Relaxed structures from a DFT study of the gas-phase ligand exchange HfCl4 + SiH(CH3)3 → HfHCl3 + SiCl(CH3)3

They can include metastable forms and fragments. Learned potentials proposed many of the starting structures.

The reactants' complex (3 C, 4 Cl, 10 H, 1 Hf and 1 Si atoms, singlet), relaxed in ωB97X-D3(BJ):
19
pbc="F F F"
Hf 1.931 -0.35 2.045
Cl 1.054 1.806 2.314
Cl 3.605 -0.564 0.433
Cl 0.451 -2.158 2.22
Cl 3.145 -0.583 4.016
C -0.558 -1.446 -1.62
H -0.65 -2.346 -0.993
H -1.453 -1.381 -2.26
H 0.321 -1.567 -2.272
Si -0.405 0.075 -0.56
H 0.874 -0.15 0.209
C -1.824 0.263 0.624
H -1.685 1.128 1.288
H -2.75 0.421 0.047
H -1.957 -0.637 1.241
C -0.074 1.627 -1.531
H 0.109 2.476 -0.854
H 0.806 1.509 -2.182
H -0.939 1.876 -2.166
